Relaxed structures: Pnma GeSe(100) on Pm-3m Ca3PN(100)

5 cells of GeSe(100) on 4 of Ca3PN(100), with [001] along [001]; the film is strained by +2.8% and −0.7% in the plane and −0.4% along its normal. The learned potential PET-MAD placed the film on the substrate, for up to three pairs of terminations. DFT then relaxed up to 6 Å on each side of the interface, with the rest of the substrate held and the rest of the film rigid, and the same atoms of each slab alone.

The interface (60 Ca, 50 Ge, 20 N, 20 P and 50 Se atoms), relaxed in r2SCAN+rVV10:
200
Lattice="0 4.6974 0 -18.7897 0 0 0 0 64" pbc="T T F"
Ca -12.436 4.697 6.906
Ca -3.041 4.697 6.906
N -11.833 2.343 7
N -2.438 2.343 7
Ca -9.737 2.348 7.369
Ca -0.342 2.348 7.369
P -18.61 0.001 9.176
P -9.216 0.001 9.176
Ca -16.107 2.347 9.191
Ca -12.407 2.346 9.197
Ca -6.713 2.347 9.191
Ca -3.012 2.346 9.197
P -14.129 4.694 9.479
P -4.734 4.694 9.479
Ca -9.404 2.345 11.284
Ca -0.01 2.345 11.284
N -16.419 2.346 11.455
N -11.75 2.347 11.5
N -7.024 2.346 11.455
N -2.355 2.347 11.5
Ca -16.475 4.695 11.481
Ca -11.672 4.695 11.461
Ca -7.08 4.695 11.481
Ca -2.278 4.695 11.461
Ca -14.091 2.343 11.765
Ca -4.696 2.343 11.765
P -14.092 0 13.836
P -9.395 0 13.836
P -4.697 0 13.836
P 0 0 13.836
Ca -16.441 2.349 13.836
Ca -11.744 2.349 13.836
Ca -7.046 2.349 13.836
Ca -2.349 2.349 13.836
Ca -16.441 0 16.185
Ca -11.744 0 16.185
Ca -7.046 0 16.185
Ca -2.349 0 16.185
N -16.441 2.349 16.185
Ca -14.092 2.349 16.185
N -11.744 2.349 16.185
Ca -9.395 2.349 16.185
N -7.046 2.349 16.185
Ca -4.697 2.349 16.185
N -2.349 2.349 16.185
Ca 0 2.349 16.185
P -14.092 0 18.533
P -9.395 0 18.533
P -4.697 0 18.533
P 0 0 18.533
Ca -16.441 2.349 18.533
Ca -11.744 2.349 18.533
Ca -7.046 2.349 18.533
Ca -2.349 2.349 18.533
Ca -16.441 0 20.882
Ca -11.744 0 20.882
Ca -7.046 0 20.882
Ca -2.349 0 20.882
N -16.441 2.349 20.882
Ca -14.092 2.349 20.882
N -11.744 2.349 20.882
Ca -9.395 2.349 20.882
N -7.046 2.349 20.882
Ca -4.697 2.349 20.882
N -2.349 2.349 20.882
Ca 0 2.349 20.882
P -14.092 0 23.231
P -9.395 0 23.231
P -4.697 0 23.231
P 0 0 23.231
Ca -16.441 2.349 23.231
Ca -11.744 2.349 23.231
Ca -7.046 2.349 23.231
Ca -2.349 2.349 23.231
Ca -9.381 2.335 25.422
Ca -0.03 2.351 25.394
Ca -2.382 0.013 25.625
N -16.471 2.346 25.571
N -7.045 2.342 25.572
Ca -16.415 4.696 25.552
Ca -11.8 4.683 25.577
Ca -7.034 4.694 25.557
N -11.742 2.332 25.665
Ca -4.704 2.357 25.666
N -2.356 2.361 25.664
Ca -14.117 2.333 25.804
P -9.429 4.653 27.487
P -0.041 0.014 27.599
P -4.76 0.003 27.799
Ca -16.899 2.373 27.838
Ca -11.361 2.342 27.905
Ca -7.135 2.348 27.903
P -14.18 4.628 27.888
Ca -2.172 2.395 27.963
Ca -14.281 2.163 29.899
Ca -17.232 0.008 30.046
Ca -8.579 4.534 30.094
N -7.462 2.075 30.246
N -16.577 2.371 30.195
Ca -5.279 0.964 30.442
Ge -8.078 2.168 31.948
Ge -16.504 2.395 32.022
Ge -12.348 2.967 32.106
Se -14.414 4.552 32.165
Se -10.515 4.56 32.255
Ge -1.215 2.752 32.51
Se -18.22 4.466 32.709
Se -3.086 4.526 32.728
Ge -4.863 2.82 32.756
Se -6.756 4.423 32.759
Se -12.471 2.223 34.498
Ge -14.322 0.418 34.755
Ge -10.61 0.461 34.812
Se -1.181 2.184 34.964
Se -16.149 2.073 35.128
Se -8.775 2.135 35.056
Se -4.956 2.183 35.108
Ge -17.971 0.462 35.31
Ge -3.035 0.491 35.29
Ge -7.006 0.518 35.424
Ge -16.213 3.848 37.932
Ge -12.456 3.848 37.932
Ge -8.698 3.848 37.932
Ge -4.94 3.848 37.932
Ge -1.182 3.848 37.932
Se -18.093 2.142 38.216
Se -14.335 2.142 38.216
Se -10.577 2.142 38.216
Se -6.819 2.142 38.216
Se -3.061 2.142 38.216
Se -16.214 4.49 40.417
Se -12.456 4.49 40.417
Se -8.698 4.49 40.417
Se -4.94 4.49 40.417
Se -1.182 4.49 40.417
Ge -18.093 1.499 40.701
Ge -14.335 1.499 40.701
Ge -10.577 1.499 40.701
Ge -6.819 1.499 40.701
Ge -3.061 1.499 40.701
Ge -16.215 2.635 43.362
Ge -12.457 2.635 43.362
Ge -8.699 2.635 43.362
Ge -4.941 2.635 43.362
Ge -1.183 2.635 43.362
Se -18.094 4.342 43.647
Se -14.336 4.342 43.647
Se -10.578 4.342 43.647
Se -6.82 4.342 43.647
Se -3.062 4.342 43.647
Se -16.215 1.992 45.848
Se -12.457 1.992 45.848
Se -8.699 1.992 45.848
Se -4.941 1.992 45.848
Se -1.183 1.992 45.848
Ge -18.094 0.286 46.132
Ge -14.336 0.286 46.132
Ge -10.578 0.286 46.132
Ge -6.82 0.286 46.132
Ge -3.062 0.286 46.132
Ge -16.213 3.848 48.794
Ge -12.456 3.848 48.794
Ge -8.698 3.848 48.794
Ge -4.94 3.848 48.794
Ge -1.182 3.848 48.794
Se -18.093 2.142 49.078
Se -14.335 2.142 49.078
Se -10.577 2.142 49.078
Se -6.819 2.142 49.078
Se -3.061 2.142 49.078
Se -16.214 4.49 51.279
Se -12.456 4.49 51.279
Se -8.698 4.49 51.279
Se -4.94 4.49 51.279
Se -1.182 4.49 51.279
Ge -18.093 1.499 51.563
Ge -14.335 1.499 51.563
Ge -10.577 1.499 51.563
Ge -6.819 1.499 51.563
Ge -3.061 1.499 51.563
Ge -16.212 2.648 54.342
Ge -12.454 2.648 54.342
Ge -8.696 2.648 54.342
Ge -4.939 2.648 54.342
Ge -1.181 2.648 54.342
Se -18.091 4.359 54.581
Se -14.333 4.359 54.581
Se -10.575 4.359 54.581
Se -6.817 4.359 54.581
Se -3.059 4.359 54.581
Se -16.212 1.999 56.807
Se -12.454 1.999 56.807
Se -8.696 1.999 56.807
Se -4.938 1.999 56.807
Se -1.18 1.999 56.807
Ge -18.094 0.281 57.043
Ge -14.336 0.281 57.043
Ge -10.578 0.281 57.043
Ge -6.82 0.281 57.043
Ge -3.062 0.281 57.043

The strained slab of Pnma GeSe(100) alone (50 Ge and 50 Se atoms), relaxed in r2SCAN+rVV10:
100
Lattice="0 4.6974 0 -18.7897 0 0 0 0 38.4" pbc="T T F"
Ge -16.245 2.551 6.935
Ge -12.488 2.551 6.936
Ge -8.731 2.551 6.935
Ge -4.971 2.551 6.935
Ge -1.213 2.55 6.936
Se -18.124 4.266 7.154
Se -14.366 4.266 7.154
Se -10.609 4.266 7.154
Se -6.85 4.265 7.153
Se -3.092 4.266 7.153
Se -16.245 1.929 9.393
Se -12.487 1.931 9.394
Se -8.73 1.93 9.393
Se -4.971 1.929 9.392
Se -1.214 1.93 9.394
Ge -18.125 0.211 9.629
Ge -14.365 0.211 9.629
Ge -10.609 0.212 9.629
Ge -6.851 0.211 9.628
Ge -3.091 0.21 9.628
Ge -16.247 3.769 12.386
Ge -12.489 3.769 12.386
Ge -8.731 3.769 12.386
Ge -4.973 3.769 12.386
Ge -1.215 3.769 12.386
Se -18.126 2.063 12.67
Se -14.368 2.063 12.67
Se -10.61 2.063 12.67
Se -6.852 2.063 12.67
Se -3.094 2.063 12.67
Se -16.247 4.412 14.871
Se -12.489 4.412 14.871
Se -8.731 4.412 14.871
Se -4.973 4.412 14.871
Se -1.216 4.412 14.871
Ge -18.126 1.421 15.155
Ge -14.368 1.421 15.155
Ge -10.61 1.421 15.155
Ge -6.852 1.421 15.155
Ge -3.094 1.421 15.155
Ge -16.248 2.556 17.816
Ge -12.49 2.556 17.816
Ge -8.732 2.556 17.816
Ge -4.974 2.556 17.816
Ge -1.216 2.556 17.816
Se -18.127 4.263 18.101
Se -14.369 4.263 18.101
Se -10.611 4.263 18.101
Se -6.853 4.263 18.101
Se -3.095 4.263 18.101
Se -16.248 1.914 20.301
Se -12.49 1.914 20.301
Se -8.732 1.914 20.301
Se -4.974 1.914 20.301
Se -1.216 1.914 20.301
Ge -18.127 0.207 20.586
Ge -14.369 0.207 20.586
Ge -10.611 0.207 20.586
Ge -6.853 0.207 20.586
Ge -3.095 0.207 20.586
Ge -16.247 3.769 23.247
Ge -12.489 3.769 23.247
Ge -8.731 3.769 23.247
Ge -4.973 3.769 23.247
Ge -1.215 3.769 23.247
Se -18.126 2.063 23.531
Se -14.368 2.063 23.531
Se -10.61 2.063 23.531
Se -6.852 2.063 23.531
Se -3.094 2.063 23.531
Se -16.247 4.412 25.733
Se -12.489 4.412 25.733
Se -8.731 4.412 25.733
Se -4.973 4.412 25.733
Se -1.216 4.412 25.733
Ge -18.126 1.421 26.016
Ge -14.368 1.421 26.016
Ge -10.61 1.421 26.016
Ge -6.852 1.421 26.016
Ge -3.094 1.421 26.016
Ge -16.245 2.569 28.795
Ge -12.487 2.569 28.795
Ge -8.729 2.569 28.795
Ge -4.972 2.569 28.795
Ge -1.214 2.569 28.795
Se -18.124 4.28 29.034
Se -14.366 4.28 29.034
Se -10.608 4.28 29.034
Se -6.85 4.28 29.034
Se -3.092 4.28 29.034
Se -16.245 1.92 31.26
Se -12.487 1.92 31.26
Se -8.729 1.92 31.26
Se -4.971 1.92 31.26
Se -1.214 1.92 31.26
Ge -18.127 0.202 31.497
Ge -14.369 0.202 31.497
Ge -10.611 0.202 31.497
Ge -6.853 0.202 31.497
Ge -3.095 0.202 31.497

The interface (60 Ca, 50 Ge, 20 N, 20 P and 50 Se atoms), relaxed in r2SCAN+rVV10:
200
Lattice="0 4.6974 0 -18.7897 0 0 0 0 64" pbc="T T F"
Ca -11.387 2.349 6.91
Ca -1.992 2.349 6.91
P -9.782 4.691 7.275
P -0.387 4.691 7.275
Ca -16.554 4.694 8.554
Ca -7.16 4.694 8.554
Ca -18.685 2.343 9.031
Ca -9.29 2.343 9.031
N -16.365 2.348 9.201
N -11.901 2.345 9.165
N -6.971 2.348 9.201
N -2.506 2.345 9.165
Ca -11.622 4.695 9.432
Ca -2.227 4.695 9.432
Ca -14.142 2.348 9.763
Ca -4.748 2.348 9.763
Ca -16.659 2.348 11.509
Ca -7.264 2.348 11.509
Ca -11.607 2.346 11.607
Ca -2.212 2.346 11.607
P -13.99 0.002 11.685
P -9.451 0.003 11.713
P -4.595 0.002 11.685
P -0.056 0.003 11.713
Ca -16.441 0 13.911
Ca -11.744 0 13.911
Ca -7.046 0 13.911
Ca -2.349 0 13.911
N -16.441 2.349 13.911
Ca -14.092 2.349 13.911
N -11.744 2.349 13.911
Ca -9.395 2.349 13.911
N -7.046 2.349 13.911
Ca -4.697 2.349 13.911
N -2.349 2.349 13.911
Ca 0 2.349 13.911
P -14.092 0 16.26
P -9.395 0 16.26
P -4.697 0 16.26
P 0 0 16.26
Ca -16.441 2.349 16.26
Ca -11.744 2.349 16.26
Ca -7.046 2.349 16.26
Ca -2.349 2.349 16.26
Ca -16.441 0 18.608
Ca -11.744 0 18.608
Ca -7.046 0 18.608
Ca -2.349 0 18.608
N -16.441 2.349 18.608
Ca -14.092 2.349 18.608
N -11.744 2.349 18.608
Ca -9.395 2.349 18.608
N -7.046 2.349 18.608
Ca -4.697 2.349 18.608
N -2.349 2.349 18.608
Ca 0 2.349 18.608
P -14.092 0 20.957
P -9.395 0 20.957
P -4.697 0 20.957
P 0 0 20.957
Ca -16.441 2.349 20.957
Ca -11.744 2.349 20.957
Ca -7.046 2.349 20.957
Ca -2.349 2.349 20.957
Ca -16.441 0 23.306
Ca -11.744 0 23.306
Ca -7.046 0 23.306
Ca -2.349 0 23.306
N -16.441 2.349 23.306
Ca -14.092 2.349 23.306
N -11.744 2.349 23.306
Ca -9.395 2.349 23.306
N -7.046 2.349 23.306
Ca -4.697 2.349 23.306
N -2.349 2.349 23.306
Ca 0 2.349 23.306
P -18.676 0.014 25.549
P -14.151 0.002 25.54
P -4.78 4.693 25.531
Ca -6.925 2.328 25.61
Ca -16.291 2.359 25.583
P -9.262 4.683 25.622
Ca -11.898 2.355 25.726
Ca -2.554 2.364 25.709
Ca -0.04 2.372 27.443
Ca -9.42 2.333 27.585
Ca -16.356 0.022 27.706
Ca -6.876 4.661 27.797
N -16.593 2.369 28
N -2.241 2.363 28.027
N -7.149 2.309 28.132
Ca -14.002 2.382 28.126
N -11.668 2.353 28.057
Ca -4.536 2.324 28.16
Ca -11.784 0.007 28.78
Ca -2.248 0.039 28.797
P -14.498 0.055 29.8
P -4.928 4.636 29.865
Ca -16.279 2.409 30.299
Ca -6.743 2.235 30.445
Ge -3.741 4.104 31.943
Se -1.543 0.983 32.031
Ge -14.534 4.228 32.162
Ge -18.434 4.03 32.288
Ge -10.993 4.22 32.45
Se -9.037 1.198 32.661
Se -12.783 1.263 32.708
Ge -7.172 4.198 32.741
Se -16.593 1.012 32.781
Se -5.347 1.171 32.959
Se -18.59 3.412 34.72
Ge -1.663 1.647 34.783
Se -10.99 3.553 34.885
Se -3.387 3.389 35.009
Se -14.763 3.441 35.107
Se -7.226 3.536 35.113
Ge -9.133 1.856 35.217
Ge -16.625 1.811 35.278
Ge -12.919 1.798 35.27
Ge -5.24 1.827 35.478
Ge -18.512 0.544 37.952
Ge -14.754 0.544 37.952
Ge -10.996 0.544 37.952
Ge -7.238 0.544 37.952
Ge -3.48 0.544 37.952
Se -16.633 3.535 38.236
Se -12.875 3.535 38.236
Se -9.117 3.535 38.236
Se -5.359 3.535 38.236
Se -1.601 3.535 38.236
Se -18.512 1.186 40.437
Se -14.754 1.186 40.437
Se -10.996 1.186 40.437
Se -7.239 1.186 40.437
Se -3.481 1.186 40.437
Ge -16.633 2.893 40.721
Ge -12.875 2.893 40.721
Ge -9.117 2.893 40.721
Ge -5.359 2.893 40.721
Ge -1.601 2.893 40.721
Ge -18.513 4.028 43.382
Ge -14.755 4.028 43.382
Ge -10.997 4.028 43.382
Ge -7.239 4.028 43.382
Ge -3.481 4.028 43.382
Se -16.634 1.038 43.667
Se -12.876 1.038 43.667
Se -9.118 1.038 43.667
Se -5.36 1.038 43.667
Se -1.602 1.038 43.667
Se -18.513 3.386 45.868
Se -14.755 3.386 45.868
Se -10.997 3.386 45.868
Se -7.239 3.386 45.868
Se -3.481 3.386 45.868
Ge -16.634 1.679 46.152
Ge -12.876 1.679 46.152
Ge -9.118 1.679 46.152
Ge -5.36 1.679 46.152
Ge -1.603 1.679 46.152
Ge -18.512 0.544 48.814
Ge -14.754 0.544 48.814
Ge -10.996 0.544 48.814
Ge -7.238 0.544 48.814
Ge -3.48 0.544 48.814
Se -16.633 3.535 49.097
Se -12.875 3.535 49.097
Se -9.117 3.535 49.097
Se -5.359 3.535 49.097
Se -1.601 3.535 49.097
Se -18.512 1.186 51.299
Se -14.754 1.186 51.299
Se -10.996 1.186 51.299
Se -7.239 1.186 51.299
Se -3.481 1.186 51.299
Ge -16.633 2.893 51.583
Ge -12.875 2.893 51.583
Ge -9.117 2.893 51.583
Ge -5.359 2.893 51.583
Ge -1.601 2.893 51.583
Ge -18.51 4.041 54.362
Ge -14.752 4.041 54.362
Ge -10.995 4.041 54.362
Ge -7.237 4.041 54.362
Ge -3.479 4.041 54.362
Se -16.631 1.055 54.601
Se -12.873 1.055 54.601
Se -9.115 1.055 54.601
Se -5.357 1.055 54.601
Se -1.599 1.055 54.601
Se -18.51 3.392 56.827
Se -14.752 3.392 56.827
Se -10.994 3.392 56.827
Se -7.236 3.392 56.827
Se -3.478 3.392 56.827
Ge -16.634 1.674 57.063
Ge -12.876 1.674 57.063
Ge -9.118 1.674 57.063
Ge -5.36 1.674 57.063
Ge -1.602 1.674 57.063
